Relaxed structures: Fm-3m ZrB12(110) on F-43m ScPtSb(110)

3 cells of ZrB12(110) on 4 of ScPtSb(110), with [1-1-2] along [1-10]; the film is strained by −0.9% and −0.9% in the plane and +0.3% along its normal. The learned potential PET-MAD placed the film on the substrate, for up to three pairs of terminations. DFT then relaxed up to 6 Å on each side of the interface, with the rest of the substrate held and the rest of the film rigid, and the same atoms of each slab alone.

The interface (144 B, 40 Pt, 40 Sb, 40 Sc and 12 Zr atoms), relaxed in r2SCAN+rVV10:
276
Lattice="8.9639 0 0 0 12.6769 0 0 0 44.8" pbc="T T F"
Sb 2.244 6.236 6.653
Sb 6.725 6.236 6.653
Sb 2.244 12.575 6.653
Sb 6.725 12.575 6.653
Sc 2.244 3.084 6.933
Sc 6.726 3.084 6.933
Sc 2.244 9.422 6.933
Sc 6.726 9.422 6.933
Pt 0.001 1.497 7.016
Pt 4.483 1.497 7.016
Pt 0.001 7.836 7.016
Pt 4.483 7.836 7.016
Sb 0 3.183 9.085
Sb 4.482 3.183 9.085
Pt 2.238 4.739 9.082
Pt 6.72 4.739 9.082
Sc 0.001 6.318 9.066
Sc 4.483 6.318 9.066
Sb 0 9.521 9.085
Sb 4.482 9.521 9.085
Pt 2.238 11.078 9.082
Pt 6.72 11.078 9.082
Sc 0.001 12.657 9.066
Sc 4.483 12.657 9.066
Sb 2.241 0 11.317
Sb 6.723 0 11.317
Pt 0 1.585 11.317
Pt 4.482 1.585 11.317
Sc 2.241 3.169 11.317
Sc 6.723 3.169 11.317
Sb 2.241 6.338 11.317
Sb 6.723 6.338 11.317
Pt 0 7.923 11.317
Pt 4.482 7.923 11.317
Sc 2.241 9.508 11.317
Sc 6.723 9.508 11.317
Sc 0 0 13.558
Sc 4.482 0 13.558
Sb 0 3.169 13.558
Sb 4.482 3.169 13.558
Pt 2.241 4.754 13.558
Pt 6.723 4.754 13.558
Sc 0 6.338 13.558
Sc 4.482 6.338 13.558
Sb 0 9.508 13.558
Sb 4.482 9.508 13.558
Pt 2.241 11.092 13.558
Pt 6.723 11.092 13.558
Sb 2.241 0 15.799
Sb 6.723 0 15.799
Pt 0 1.585 15.799
Pt 4.482 1.585 15.799
Sc 2.241 3.169 15.799
Sc 6.723 3.169 15.799
Sb 2.241 6.338 15.799
Sb 6.723 6.338 15.799
Pt 0 7.923 15.799
Pt 4.482 7.923 15.799
Sc 2.241 9.508 15.799
Sc 6.723 9.508 15.799
Sc 0 0 18.04
Sc 4.482 0 18.04
Sb 0 3.169 18.04
Sb 4.482 3.169 18.04
Pt 2.241 4.754 18.04
Pt 6.723 4.754 18.04
Sc 0 6.338 18.04
Sc 4.482 6.338 18.04
Sb 0 9.508 18.04
Sb 4.482 9.508 18.04
Pt 2.241 11.092 18.04
Pt 6.723 11.092 18.04
Sb 2.241 0 20.281
Sb 6.723 0 20.281
Pt 0 1.585 20.281
Pt 4.482 1.585 20.281
Sc 2.241 3.169 20.281
Sc 6.723 3.169 20.281
Sb 2.241 6.338 20.281
Sb 6.723 6.338 20.281
Pt 0 7.923 20.281
Pt 4.482 7.923 20.281
Sc 2.241 9.508 20.281
Sc 6.723 9.508 20.281
Sc 8.956 0.008 22.538
Sb 0.011 3.18 22.501
Sb 4.506 3.182 22.493
Pt 2.256 4.756 22.503
Pt 6.734 4.787 22.519
Sc 0.005 6.351 22.531
Sc 4.49 6.373 22.538
Sb 4.447 9.522 22.524
Sb 8.942 9.522 22.503
Pt 2.215 11.105 22.54
Pt 6.706 11.091 22.494
Sc 4.46 12.666 22.525
Sb 6.733 0.025 24.734
Pt 4.488 1.557 24.685
Pt 8.94 1.598 24.738
Sc 2.277 3.093 24.671
Sc 6.806 3.235 24.714
Pt 8.957 7.935 24.716
Sc 6.654 9.559 24.747
Sb 2.312 6.319 24.752
Sb 6.679 6.422 24.804
Pt 4.411 8.012 24.8
Sc 2.108 9.577 24.799
Sb 2.171 12.673 24.849
Sb 4.78 3.277 26.703
Sb 0.037 3.436 26.738
Pt 2.541 4.637 26.926
Sc 0.263 6.312 26.885
Pt 6.372 11.311 26.879
Sb 8.701 9.418 27.024
Sb 4.18 9.599 26.999
Sc 4.411 6.612 27.24
Pt 1.901 11.226 27.184
Sc 4.371 0.264 27.297
Pt 6.61 5.215 27.266
Sc 8.138 0.74 27.78
B 1.428 0.443 28.945
B 4.836 2.384 28.854
B 3.195 3.318 28.912
B 3.335 4.943 28.931
B 7.983 6.287 28.902
B 6.301 7.37 28.926
B 0.126 7.626 28.864
B 3.401 8.201 28.95
B 7.054 8.939 28.947
B 6.144 11.977 28.923
B 0.007 3.223 28.989
B 6.051 3.826 28.966
B 0.395 11.736 29.004
B 2.919 12.012 29.014
B 1.868 10.554 29.186
B 1.748 7.58 29.533
B 5.472 0.883 29.587
B 3.309 6.484 29.55
B 0.858 1.921 29.654
B 8.7 4.916 29.706
B 6.711 10.42 29.683
B 7.755 11.791 29.671
B 4.493 12.091 29.696
B 1.683 3.502 29.752
B 7.508 3.593 29.775
B 4.595 3.849 29.791
B 4.745 7.478 29.866
B 7.697 7.662 29.898
B 2.376 9.151 29.962
B 1.657 11.918 30.101
B 7.121 0.666 30.201
B 8.165 2.058 30.236
B 4.146 9.156 30.286
B 5.118 10.566 30.303
B 1.204 4.951 30.658
Zr 3.152 1.393 30.774
Zr 6.322 5.578 30.798
B 2.126 6.372 30.768
Zr 8.95 9.914 30.823
B 3.85 6.412 31.314
B 1.636 7.971 31.337
B 5.703 0.733 31.427
B 0.641 2.049 31.457
B 7.659 3.38 31.529
B 4.66 3.559 31.474
B 8.65 4.889 31.54
B 6.54 10.566 31.496
B 4.638 11.933 31.47
B 7.588 12.08 31.479
B 1.682 3.516 31.567
B 7.583 7.728 31.565
B 4.554 7.989 31.599
B 2.941 9.132 31.629
B 1.63 11.899 31.697
B 5.165 2.075 32.322
B 4.202 5.024 32.313
B 0.213 7.824 32.326
B 1.112 0.749 32.41
B 0.159 3.444 32.435
B 6.206 3.468 32.386
B 3.145 3.583 32.392
B 8.228 6.31 32.401
B 3.035 7.574 32.374
B 6.045 7.856 32.423
B 7.089 9.241 32.399
B 0.057 12.042 32.412
B 3.241 11.979 32.403
B 6.108 11.984 32.403
B 2.338 10.502 32.467
B 2.666 0.732 33.235
B 3.647 2.093 33.22
B 5.69 4.957 33.232
B 6.635 6.351 33.194
B 8.647 9.213 33.249
B 0.68 10.575 33.172
Zr 7.605 1.355 33.429
Zr 1.538 5.494 33.368
Zr 4.71 9.911 33.445
B 0.144 3.487 34.127
B 3.132 7.712 34.127
B 6.12 11.938 34.127
B 1.15 0.723 34.176
B 5.132 2.1 34.175
B 3.148 3.504 34.176
B 6.165 3.513 34.174
B 4.138 4.948 34.176
B 8.12 6.325 34.175
B 0.189 7.739 34.174
B 6.136 7.729 34.176
B 7.126 9.174 34.176
B 2.144 10.551 34.175
B 0.161 11.955 34.176
B 3.177 11.964 34.174
B 5.587 0.707 34.979
B 1.685 3.467 34.979
B 8.575 4.933 34.979
B 4.673 7.693 34.979
B 2.599 9.158 34.979
B 7.66 11.918 34.979
B 0.666 2.056 35.061
B 7.585 3.499 35.058
B 4.68 3.564 35.116
B 3.654 6.282 35.061
B 1.609 7.725 35.058
B 7.668 7.79 35.116
B 6.642 10.507 35.061
B 1.692 12.016 35.116
B 4.597 11.951 35.058
Zr 3.184 1.446 35.673
Zr 6.172 5.671 35.673
Zr 0.196 9.897 35.673
B 8.053 1.997 35.823
B 2.078 6.222 35.823
B 5.065 10.448 35.823
B 7.08 0.62 35.88
B 1.104 4.846 35.88
B 4.092 9.072 35.88
B 5.48 0.679 36.731
B 1.691 3.355 36.728
B 8.468 4.904 36.731
B 4.679 7.58 36.728
B 2.492 9.13 36.731
B 7.667 11.806 36.728
B 4.778 3.702 36.84
B 7.766 7.928 36.84
B 1.79 12.153 36.84
B 0.436 2.084 36.906
B 7.689 3.295 36.905
B 3.424 6.31 36.906
B 1.713 7.52 36.905
B 6.412 10.536 36.906
B 4.701 11.746 36.905
B 0.25 3.64 37.612
B 3.238 7.866 37.612
B 6.226 12.092 37.612
B 5.057 2.046 37.7
B 3.124 3.41 37.687
B 8.045 6.271 37.7
B 6.112 7.636 37.687
B 2.069 10.497 37.7
B 0.136 11.861 37.687
B 0.895 0.663 37.785
B 6.196 3.257 37.781
B 3.884 4.889 37.785
B 0.221 7.483 37.781
B 6.872 9.114 37.785
B 3.208 11.708 37.781
B 2.545 0.546 38.152
Zr 7.508 1.224 38.158
B 3.486 1.871 38.247
B 5.533 4.772 38.152
Zr 1.532 5.45 38.158
B 6.474 6.096 38.247
B 8.521 8.997 38.152
Zr 4.52 9.675 38.158
B 0.498 10.322 38.247

The strained slab of Fm-3m ZrB12(110) alone (144 B and 12 Zr atoms), relaxed in r2SCAN+rVV10:
156
Lattice="8.9639 0 0 0 12.6769 0 0 0 22.4" pbc="T T F"
B 4.736 2.402 6.485
B 3.353 3.378 6.487
B 7.724 6.628 6.484
B 6.342 7.604 6.487
B 1.748 10.853 6.484
B 0.365 11.829 6.486
B 0.773 0.739 6.574
B 6.094 3.317 6.57
B 3.76 4.965 6.573
B 0.118 7.541 6.57
B 6.749 9.191 6.574
B 3.106 11.767 6.57
B 0.32 3.963 6.674
B 3.309 8.189 6.673
B 6.296 12.414 6.673
B 0.425 2.271 7.059
B 7.655 3.498 7.058
B 3.411 6.498 7.057
B 1.68 7.722 7.057
B 6.4 10.723 7.058
B 4.667 11.949 7.058
B 5.359 0.971 7.244
B 1.796 3.491 7.245
B 8.348 5.197 7.244
B 4.784 7.717 7.245
B 2.371 9.421 7.244
B 7.771 11.943 7.244
B 4.761 3.904 7.442
B 7.75 8.13 7.442
B 1.772 12.354 7.443
B 7.026 0.769 7.898
B 1.05 4.995 7.899
B 4.038 9.22 7.898
B 7.991 2.135 8.041
B 2.015 6.36 8.042
B 5.003 10.586 8.042
Zr 3.102 1.558 8.279
Zr 6.091 5.783 8.279
Zr 0.116 10.011 8.28
B 5.539 0.865 9.022
B 0.497 2.252 9.018
B 1.637 3.63 9.023
B 7.612 3.556 9.018
B 8.527 5.091 9.022
B 3.486 6.478 9.017
B 1.636 7.782 9.017
B 4.625 7.856 9.022
B 2.552 9.316 9.022
B 6.473 10.704 9.017
B 4.623 12.008 9.017
B 7.612 12.082 9.022
B 4.688 3.802 9.116
B 7.676 8.028 9.116
B 1.699 12.252 9.116
B 0.999 0.932 9.943
B 5.086 2.248 9.89
B 6.2 3.592 9.942
B 0.16 3.736 9.918
B 3.089 3.66 9.889
B 3.987 5.158 9.943
B 8.075 6.473 9.89
B 0.225 7.818 9.942
B 6.077 7.886 9.889
B 3.148 7.961 9.918
B 6.975 9.384 9.943
B 2.099 10.699 9.89
B 3.212 12.044 9.942
B 0.1 12.111 9.89
B 6.135 12.187 9.918
B 2.593 0.84 10.714
B 5.581 5.065 10.713
B 8.569 9.291 10.713
B 3.564 2.216 10.752
B 6.552 6.442 10.752
B 0.576 10.668 10.752
Zr 7.542 1.505 10.952
Zr 1.566 5.731 10.952
Zr 4.554 9.957 10.952
B 1.099 0.875 11.7
B 5.08 2.253 11.698
B 0.093 3.64 11.651
B 3.097 3.657 11.699
B 6.114 3.666 11.698
B 4.087 5.101 11.7
B 8.069 6.478 11.698
B 0.138 7.892 11.698
B 3.081 7.865 11.651
B 6.085 7.882 11.699
B 7.075 9.327 11.7
B 2.092 10.704 11.698
B 0.109 12.108 11.699
B 3.126 12.117 11.698
B 6.069 12.091 11.651
B 5.536 0.86 12.502
B 1.633 3.62 12.503
B 8.524 5.086 12.502
B 4.621 7.846 12.503
B 2.548 9.311 12.502
B 7.609 12.071 12.503
B 0.615 2.209 12.585
B 4.629 3.717 12.64
B 7.534 3.652 12.581
B 3.603 6.435 12.585
B 1.558 7.878 12.581
B 7.617 7.943 12.64
B 6.591 10.66 12.585
B 4.546 12.104 12.581
B 1.641 12.169 12.64
Zr 3.133 1.599 13.197
Zr 6.121 5.824 13.197
Zr 0.145 10.05 13.197
B 8.002 2.15 13.347
B 2.026 6.375 13.347
B 5.014 10.601 13.347
B 7.029 0.773 13.403
B 1.053 4.999 13.403
B 4.041 9.225 13.403
B 5.428 0.832 14.255
B 1.64 3.508 14.252
B 8.416 5.057 14.255
B 4.628 7.733 14.252
B 2.44 9.283 14.255
B 7.615 11.959 14.252
B 0.385 2.237 14.429
B 7.638 3.448 14.429
B 4.727 3.855 14.364
B 3.373 6.463 14.429
B 1.662 7.673 14.429
B 7.715 8.081 14.364
B 6.361 10.689 14.429
B 4.65 11.899 14.429
B 1.739 12.306 14.364
B 0.199 3.793 15.135
B 3.187 8.019 15.135
B 6.175 12.245 15.135
B 5.006 2.199 15.224
B 3.073 3.563 15.21
B 7.994 6.424 15.224
B 6.061 7.789 15.21
B 2.018 10.65 15.224
B 0.085 12.015 15.21
B 0.844 0.816 15.309
B 6.145 3.41 15.305
B 3.832 5.042 15.309
B 0.169 7.636 15.305
B 6.82 9.267 15.309
B 3.157 11.861 15.305
B 2.493 0.699 15.676
Zr 7.457 1.377 15.682
B 5.481 4.925 15.676
Zr 1.481 5.603 15.682
B 8.469 9.15 15.676
Zr 4.469 9.828 15.682
B 3.434 2.024 15.771
B 6.422 6.249 15.771
B 0.446 10.475 15.771

The interface (144 B, 40 Pt, 40 Sb, 40 Sc and 12 Zr atoms), relaxed in r2SCAN+rVV10:
276
Lattice="8.9639 0 0 0 12.6769 0 0 0 44.8" pbc="T T F"
Sb 2.244 6.236 6.65
Sb 6.725 6.236 6.65
Sb 2.244 12.575 6.65
Sb 6.725 12.575 6.65
Sc 2.244 3.084 6.93
Sc 6.726 3.084 6.93
Sc 2.244 9.422 6.93
Sc 6.726 9.422 6.93
Pt 0.001 1.497 7.013
Pt 4.483 1.497 7.013
Pt 0.001 7.836 7.013
Pt 4.483 7.836 7.013
Sb 0 3.183 9.082
Sb 4.482 3.183 9.082
Pt 2.238 4.739 9.079
Pt 6.72 4.739 9.079
Sc 0.001 6.318 9.063
Sc 4.483 6.318 9.063
Sb 0 9.521 9.082
Sb 4.482 9.521 9.082
Pt 2.238 11.078 9.079
Pt 6.72 11.078 9.079
Sc 0.001 12.657 9.063
Sc 4.483 12.657 9.063
Sb 2.241 0 11.314
Sb 6.723 0 11.314
Pt 0 1.585 11.314
Pt 4.482 1.585 11.314
Sc 2.241 3.169 11.314
Sc 6.723 3.169 11.314
Sb 2.241 6.338 11.314
Sb 6.723 6.338 11.314
Pt 0 7.923 11.314
Pt 4.482 7.923 11.314
Sc 2.241 9.508 11.314
Sc 6.723 9.508 11.314
Sc 0 0 13.555
Sc 4.482 0 13.555
Sb 0 3.169 13.555
Sb 4.482 3.169 13.555
Pt 2.241 4.754 13.555
Pt 6.723 4.754 13.555
Sc 0 6.338 13.555
Sc 4.482 6.338 13.555
Sb 0 9.508 13.555
Sb 4.482 9.508 13.555
Pt 2.241 11.092 13.555
Pt 6.723 11.092 13.555
Sb 2.241 0 15.796
Sb 6.723 0 15.796
Pt 0 1.585 15.796
Pt 4.482 1.585 15.796
Sc 2.241 3.169 15.796
Sc 6.723 3.169 15.796
Sb 2.241 6.338 15.796
Sb 6.723 6.338 15.796
Pt 0 7.923 15.796
Pt 4.482 7.923 15.796
Sc 2.241 9.508 15.796
Sc 6.723 9.508 15.796
Sc 0 0 18.037
Sc 4.482 0 18.037
Sb 0 3.169 18.037
Sb 4.482 3.169 18.037
Pt 2.241 4.754 18.037
Pt 6.723 4.754 18.037
Sc 0 6.338 18.037
Sc 4.482 6.338 18.037
Sb 0 9.508 18.037
Sb 4.482 9.508 18.037
Pt 2.241 11.092 18.037
Pt 6.723 11.092 18.037
Sb 2.241 0 20.278
Sb 6.723 0 20.278
Pt 0 1.585 20.278
Pt 4.482 1.585 20.278
Sc 2.241 3.169 20.278
Sc 6.723 3.169 20.278
Sb 2.241 6.338 20.278
Sb 6.723 6.338 20.278
Pt 0 7.923 20.278
Pt 4.482 7.923 20.278
Sc 2.241 9.508 20.278
Sc 6.723 9.508 20.278
Sb 0.017 3.173 22.482
Sb 4.496 3.173 22.465
Pt 2.258 4.753 22.527
Pt 6.746 4.785 22.497
Sc 4.502 6.333 22.528
Sb 4.476 9.481 22.526
Sb 8.946 9.483 22.536
Pt 6.72 11.048 22.543
Pt 2.221 11.072 22.487
Sc 4.491 12.614 22.477
Sc 8.932 12.643 22.525
Sc 0.016 6.344 22.571
Pt 4.518 1.507 24.572
Sc 6.761 3.181 24.62
Sb 2.236 0.12 24.68
Pt 8.9 1.543 24.672
Pt 4.478 7.903 24.737
Sc 2.176 9.472 24.69
Sc 2.247 3.148 24.76
Sb 2.34 6.272 24.847
Pt 0.037 7.84 24.779
Sc 6.728 9.421 24.83
Sb 6.714 6.341 24.87
Sb 6.648 12.557 24.863
Sb 4.699 3.303 26.481
Sb 8.841 3.405 26.653
Pt 2.073 11.234 26.682
Sb 4.177 9.603 26.832
Sc 0.359 6.249 27.123
Sb 8.945 9.658 27.188
Pt 6.507 10.84 27.166
Sc 8.386 0.481 27.317
Pt 2.466 4.538 27.304
Pt 6.566 5.244 27.338
Sc 4.42 6.629 27.39
Sc 4.523 0.229 27.689
B 3.62 8.359 28.737
B 8.65 2.657 28.761
B 0.647 4.141 28.774
B 2.543 6.983 28.879
B 6.642 12.426 28.901
Zr 7.57 7.601 29.12
B 5.571 11.143 29.136
Zr 4.648 3.39 29.162
Zr 1.666 11.839 29.173
B 3.219 5.473 29.444
B 6.275 9.586 29.437
B 3.168 1.302 29.541
B 6.131 1.317 29.535
B 6.213 5.487 29.486
B 0.973 7.003 29.451
B 5.194 8.265 29.536
B 0.215 1.213 29.575
B 7.126 2.703 29.57
B 2.216 4.096 29.553
B 0.114 5.564 29.553
B 3.129 9.732 29.647
B 0.236 9.79 29.57
B 3.972 11.22 29.586
B 8.175 12.523 29.665
B 4.681 5.475 30.4
B 1.734 5.697 30.386
B 0.558 8.346 30.441
B 7.713 9.655 30.427
B 4.819 9.915 30.357
B 1.679 1.264 30.466
B 4.671 1.298 30.48
B 7.648 1.288 30.546
B 2.67 2.722 30.462
B 6.651 4.078 30.476
B 7.663 5.52 30.485
B 5.647 6.924 30.487
B 1.7 9.711 30.525
B 8.64 11.158 30.526
B 3.609 12.588 30.521
Zr 0.131 3.352 31.124
B 4.178 2.732 31.439
B 5.153 4.095 31.437
B 7.168 6.941 31.439
Zr 3.262 7.719 31.488
B 8.119 8.302 31.471
B 1.203 11.178 31.453
Zr 6.182 11.996 31.465
B 2.151 12.562 31.48
B 1.75 5.636 32.105
B 4.728 9.818 32.104
B 7.65 1.314 32.209
B 4.663 5.566 32.227
B 0.725 8.338 32.239
B 7.64 9.802 32.231
B 1.643 1.346 32.266
B 4.692 1.32 32.298
B 2.643 2.78 32.264
B 6.688 4.103 32.263
B 7.721 5.512 32.272
B 5.663 6.987 32.287
B 1.726 9.761 32.307
B 8.669 11.201 32.31
B 3.683 12.582 32.302
B 2.146 4.165 33.042
B 0.233 5.503 33.046
B 0.213 1.346 33.081
B 6.141 1.331 33.11
B 7.171 2.761 33.095
B 3.232 5.564 33.071
B 1.194 6.995 33.078
B 5.178 8.381 33.063
B 3.207 9.755 33.062
B 6.215 9.807 33.069
B 4.187 11.218 33.082
B 8.18 12.572 33.112
B 3.162 1.345 33.188
B 6.188 5.545 33.171
B 0.188 9.746 33.178
B 8.683 2.753 33.984
Zr 4.678 3.433 33.981
B 0.676 4.111 33.984
B 2.707 6.978 33.984
Zr 7.666 7.658 33.981
B 3.664 8.336 33.984
B 5.695 11.204 33.984
Zr 1.69 11.884 33.981
B 6.652 12.562 33.984
B 0.258 1.299 34.854
B 3.193 1.329 34.861
B 6.163 1.318 34.874
B 7.133 2.782 34.857
B 2.189 4.125 34.874
B 0.187 5.544 34.874
B 3.246 5.525 34.854
B 6.181 5.554 34.861
B 1.157 7.008 34.857
B 5.177 8.351 34.874
B 0.205 9.78 34.861
B 3.175 9.77 34.874
B 6.234 9.751 34.854
B 4.145 11.233 34.857
B 8.165 12.577 34.874
B 4.715 1.284 35.719
B 7.724 1.401 35.719
B 2.642 2.748 35.722
B 7.703 5.509 35.719
B 1.748 5.627 35.719
B 5.63 6.974 35.722
B 1.727 9.735 35.719
B 4.736 9.852 35.719
B 8.617 11.199 35.722
B 1.667 1.293 35.775
B 6.661 4.107 35.783
B 4.654 5.518 35.775
B 0.685 8.332 35.783
B 7.642 9.744 35.775
B 3.673 12.558 35.783
Zr 0.19 3.412 36.362
Zr 3.178 7.637 36.362
Zr 6.166 11.863 36.362
B 5.097 4.022 36.623
B 8.085 8.248 36.623
B 2.109 12.473 36.623
B 4.125 2.646 36.802
B 7.113 6.871 36.802
B 1.137 11.097 36.802
B 7.864 1.613 37.431
B 1.888 5.839 37.431
B 4.876 10.064 37.431
B 4.852 1.128 37.472
B 2.459 2.834 37.481
B 7.84 5.354 37.472
B 5.447 7.06 37.481
B 1.864 9.58 37.472
B 8.435 11.285 37.481
B 1.859 1.103 37.746
B 4.846 5.329 37.746
B 7.834 9.555 37.746
B 3.413 0 37.758
B 6.401 4.225 37.758
B 0.425 8.451 37.758
B 0.276 0.912 38.123
B 3.432 1.668 38.148
B 6.725 2.662 38.134
B 3.264 5.138 38.123
B 6.42 5.894 38.148
B 0.749 6.887 38.134
B 6.252 9.363 38.123
B 0.444 10.12 38.148
B 3.737 11.113 38.134
B 7.792 0.059 38.173
B 6.431 1.013 38.174
B 1.816 4.285 38.173
B 0.455 5.238 38.174
B 4.804 8.511 38.173
B 3.443 9.464 38.174

The strained slab of Fm-3m ZrB12(110) alone (144 B and 12 Zr atoms), relaxed in r2SCAN+rVV10:
156
Lattice="8.9639 0 0 0 12.6769 0 0 0 22.4" pbc="T T F"
B 0.554 3.861 6.599
B 3.541 8.085 6.6
B 6.529 12.311 6.599
B 8.574 2.576 6.694
Zr 4.583 3.255 6.656
B 2.597 6.801 6.693
Zr 7.57 7.481 6.656
B 5.586 11.026 6.693
Zr 1.595 11.707 6.656
B 0.268 1.06 7.066
B 6.941 2.664 7.06
B 3.255 5.285 7.066
B 0.965 6.888 7.06
B 6.243 9.511 7.066
B 3.953 11.114 7.06
B 6.22 1.174 7.23
B 3.302 1.434 7.163
B 2.096 4.105 7.203
B 0.241 5.4 7.229
B 6.289 5.66 7.163
B 5.082 8.333 7.205
B 3.232 9.625 7.23
B 0.314 9.886 7.163
B 8.07 12.559 7.204
B 1.79 1.101 7.948
B 6.472 4.122 7.942
B 4.777 5.327 7.948
B 0.496 8.347 7.941
B 7.766 9.552 7.948
B 3.485 12.572 7.942
B 7.828 1.499 8.018
B 1.85 5.723 8.017
B 4.84 9.95 8.018
B 4.732 1.142 8.124
B 2.549 2.691 8.114
B 7.719 5.368 8.124
B 5.535 6.917 8.114
B 1.744 9.593 8.124
B 8.524 11.143 8.114
B 4.146 2.634 8.934
B 7.133 6.861 8.934
B 1.157 11.086 8.933
B 5.115 4.004 9.007
B 8.103 8.23 9.007
B 2.128 12.455 9.007
Zr 0.236 3.438 9.177
Zr 3.224 7.663 9.177
Zr 6.212 11.888 9.177
B 7.723 1.353 9.745
B 1.747 5.578 9.744
B 4.735 9.804 9.745
B 1.676 1.276 9.811
B 6.682 4.08 9.804
B 4.663 5.502 9.811
B 0.706 8.305 9.804
B 7.651 9.728 9.811
B 3.694 12.531 9.804
B 4.718 1.274 9.887
B 2.666 2.72 9.882
B 7.705 5.5 9.887
B 5.654 6.946 9.882
B 1.73 9.725 9.887
B 8.642 11.172 9.882
B 0.26 1.303 10.682
B 6.191 1.294 10.681
B 7.176 2.755 10.68
B 2.198 4.115 10.678
B 0.215 5.52 10.681
B 3.248 5.529 10.681
B 1.201 6.98 10.679
B 5.186 8.341 10.678
B 3.203 9.745 10.681
B 6.236 9.754 10.682
B 4.189 11.206 10.68
B 8.174 12.567 10.678
B 3.189 1.282 10.773
B 6.177 5.508 10.773
B 0.201 9.733 10.773
B 8.693 2.727 11.586
Zr 4.687 3.406 11.583
B 0.685 4.085 11.586
B 2.717 6.952 11.586
Zr 7.675 7.632 11.583
B 3.673 8.31 11.586
B 5.705 11.178 11.586
Zr 1.7 11.858 11.583
B 6.661 12.536 11.586
B 0.268 1.273 12.455
B 3.203 1.303 12.463
B 6.173 1.292 12.476
B 7.142 2.756 12.459
B 2.199 4.099 12.476
B 0.197 5.518 12.476
B 3.256 5.499 12.455
B 6.191 5.528 12.463
B 1.166 6.982 12.459
B 5.187 8.325 12.476
B 3.185 9.744 12.476
B 6.244 9.725 12.455
B 0.215 9.754 12.463
B 4.154 11.207 12.459
B 8.175 12.551 12.476
B 4.725 1.258 13.321
B 7.734 1.375 13.321
B 2.651 2.722 13.324
B 7.713 5.483 13.321
B 1.758 5.601 13.321
B 5.639 6.948 13.324
B 1.737 9.709 13.321
B 4.746 9.826 13.321
B 8.627 11.173 13.324
B 1.676 1.267 13.377
B 6.671 4.081 13.385
B 4.664 5.492 13.377
B 0.695 8.306 13.385
B 7.652 9.718 13.377
B 3.683 12.532 13.385
Zr 0.2 3.386 13.964
Zr 3.188 7.611 13.964
Zr 6.176 11.837 13.964
B 5.106 3.996 14.225
B 8.094 8.222 14.225
B 2.118 12.447 14.225
B 4.135 2.619 14.404
B 7.123 6.845 14.404
B 1.147 11.071 14.404
B 7.873 1.587 15.033
B 1.897 5.813 15.033
B 4.885 10.038 15.033
B 4.861 1.102 15.074
B 2.469 2.808 15.083
B 7.849 5.328 15.074
B 5.457 7.034 15.083
B 1.873 9.554 15.074
B 8.445 11.259 15.083
B 1.868 1.077 15.348
B 4.856 5.303 15.348
B 7.844 9.529 15.348
B 6.41 4.199 15.36
B 0.435 8.425 15.36
B 3.422 12.65 15.36
B 0.285 0.886 15.725
B 3.442 1.642 15.75
B 6.735 2.636 15.736
B 3.273 5.112 15.725
B 6.43 5.868 15.75
B 0.759 6.861 15.736
B 6.261 9.337 15.725
B 0.454 10.094 15.75
B 3.747 11.087 15.736
B 7.802 0.033 15.775
B 6.441 0.987 15.776
B 1.826 4.259 15.775
B 0.465 5.212 15.776
B 4.814 8.485 15.775
B 3.453 9.438 15.776
